Relaxed surfaces of NiWO4 (P2/c)

Miller indices refer to the conventional cell with roughly a = 4.6 Å, b = 5.7 Å, c = 4.9 Å, beta = 90.0°. A slab's termination, or an adsorbate's site, needn't be the most stable one. Unless it was free, the lattice is the bulk crystal's, which may come from another functional.

A (010) slab with CO added as an adsorbate (CNi8O33W8), relaxed in r2SCAN with the first 30 atoms held:
50
Lattice="4.9026 0 0 -0.0255 9.1661 0 0 0 24.6814" pbc="T T F"
O 4.56 1.165 6.124
O 2.781 3.418 6.124
O 4.547 5.748 6.124
O 2.769 8.001 6.124
Ni 1.226 0 6.509
Ni 1.213 4.583 6.509
W 3.67 2.292 7.183
W 3.658 6.875 7.183
O 2.134 1.253 7.658
O 0.304 3.33 7.658
O 2.121 5.836 7.658
O 0.292 7.913 7.658
O 4.571 1.289 8.87
O 2.77 3.294 8.87
O 4.558 5.872 8.87
O 2.758 7.877 8.87
W 1.219 2.291 9.298
W 1.207 6.875 9.298
Ni 3.677 0 10.191
Ni 3.664 4.583 10.191
O 1.981 1.103 10.414
O 0.457 3.48 10.413
O 1.968 5.686 10.413
O 0.445 8.063 10.414
O 4.432 1.103 11.768
O 2.909 3.48 11.768
O 4.42 5.686 11.768
O 2.896 8.063 11.768
Ni 1.226 0 11.99
Ni 1.213 4.583 11.99
W 3.648 2.274 12.883
W 3.68 6.885 12.887
O 2.092 1.291 13.303
O 0.297 3.296 13.306
O 2.13 5.874 13.307
O 0.331 7.881 13.311
O 4.539 1.257 14.52
O 2.731 3.324 14.53
O 4.596 5.833 14.503
O 2.78 7.928 14.557
W 1.174 2.314 14.979
W 1.247 6.861 14.988
Ni 3.663 4.594 15.645
Ni 3.683 0.029 15.797
O 1.98 1.153 16.055
O 0.293 3.426 16.064
O 2.114 5.724 16.055
O 0.355 7.937 16.075
C 4.245 0.833 17.492
O 4.508 1.228 18.512

A (010) slab with H2O added as an adsorbate (H2Ni8O33W8), relaxed in r2SCAN with the first 30 atoms held:
51
Lattice="4.9026 0 0 -0.0255 9.1661 0 0 0 24.6814" pbc="T T F"
O 4.56 1.165 6.124
O 2.781 3.418 6.124
O 4.547 5.748 6.124
O 2.769 8.001 6.124
Ni 1.226 0 6.509
Ni 1.213 4.583 6.509
W 3.67 2.292 7.183
W 3.658 6.875 7.183
O 2.134 1.253 7.658
O 0.304 3.33 7.658
O 2.121 5.836 7.658
O 0.292 7.913 7.658
O 4.571 1.289 8.87
O 2.77 3.294 8.87
O 4.558 5.872 8.87
O 2.758 7.877 8.87
W 1.219 2.291 9.298
W 1.207 6.875 9.298
Ni 3.677 0 10.191
Ni 3.664 4.583 10.191
O 1.981 1.103 10.414
O 0.457 3.48 10.413
O 1.968 5.686 10.413
O 0.445 8.063 10.414
O 4.432 1.103 11.768
O 2.909 3.48 11.768
O 4.42 5.686 11.768
O 2.896 8.063 11.768
Ni 1.226 0 11.99
Ni 1.213 4.583 11.99
W 3.685 2.299 12.888
W 3.643 6.862 12.881
O 2.138 1.286 13.307
O 0.337 3.297 13.312
O 2.085 5.875 13.307
O 0.287 7.885 13.311
O 4.603 1.253 14.51
O 2.781 3.337 14.547
O 4.542 5.835 14.511
O 2.719 7.906 14.53
W 1.253 2.287 14.992
W 1.168 6.884 14.974
Ni 3.67 0.014 15.644
Ni 3.669 4.602 15.789
O 2.119 1.143 16.057
O 0.369 3.374 16.08
O 1.996 5.743 16.066
O 0.267 7.979 16.08
H 0.444 5.24 17.431
H 4.395 6.442 17.415
O 4.406 5.477 17.498
